Relaxed surfaces of Cs2Mo2O7 (P-1)

Miller indices refer to the conventional cell with roughly a = 8.1 Å, b = 8.2 Å, c = 8.2 Å, alpha = 60.6°, beta = 89.0°, gamma = 90.6°. A slab's termination, or an adsorbate's site, needn't be the most stable one. Unless it was free, the lattice is the bulk crystal's, which may come from another functional.

A (100) slab (8 Cs, 8 Mo and 28 O atoms), relaxed in r2SCAN with the first 22 atoms held:
44
Lattice="8.2088 0 0 -4.2745 7.2317 0 0 0 33.1541" pbc="T T F"
O 2.154 6.59 12.532
O 0.51 2.71 13.244
Cs 5.632 2.302 13.514
Mo 1.746 1.667 13.866
O -1.542 5.06 14.546
O 2.883 2.604 14.783
O 1.054 0.229 14.918
Cs 1.538 5.342 15.372
Mo -2.378 5.979 15.759
O 6.267 1.145 16.266
O 4.653 4.975 16.541
O 0.435 2.709 16.613
O -1.179 6.54 16.888
Mo -0.742 1.705 17.395
Cs 3.55 2.342 17.782
O 0.1 0.223 18.236
O 2.205 5.08 18.371
O 6.631 2.624 18.608
Mo 3.343 6.017 19.288
Cs -0.543 5.382 19.64
O 4.579 4.974 19.91
O 2.935 1.094 20.622
O 5.922 1.18 8.213
O 0.101 2.685 8.702
Mo 7.088 1.671 9.383
Cs 3.093 2.129 9.48
O 7.992 0.169 10.159
O 2.313 4.803 10.393
O 6.207 2.558 10.607
Mo 3.217 5.976 11.297
Cs -0.592 5.146 11.549
O 4.601 5.207 11.999
O 2.642 1.002 12.53
O 2.446 6.682 20.624
O 0.487 2.477 21.155
Cs 5.681 2.538 21.605
Mo 1.871 1.709 21.857
O -1.118 5.126 22.547
O 2.775 2.881 22.762
O 1.371 0.283 22.995
Cs 1.996 5.555 23.675
Mo -1.999 6.013 23.771
O 4.987 4.999 24.453
O -0.833 6.504 24.941
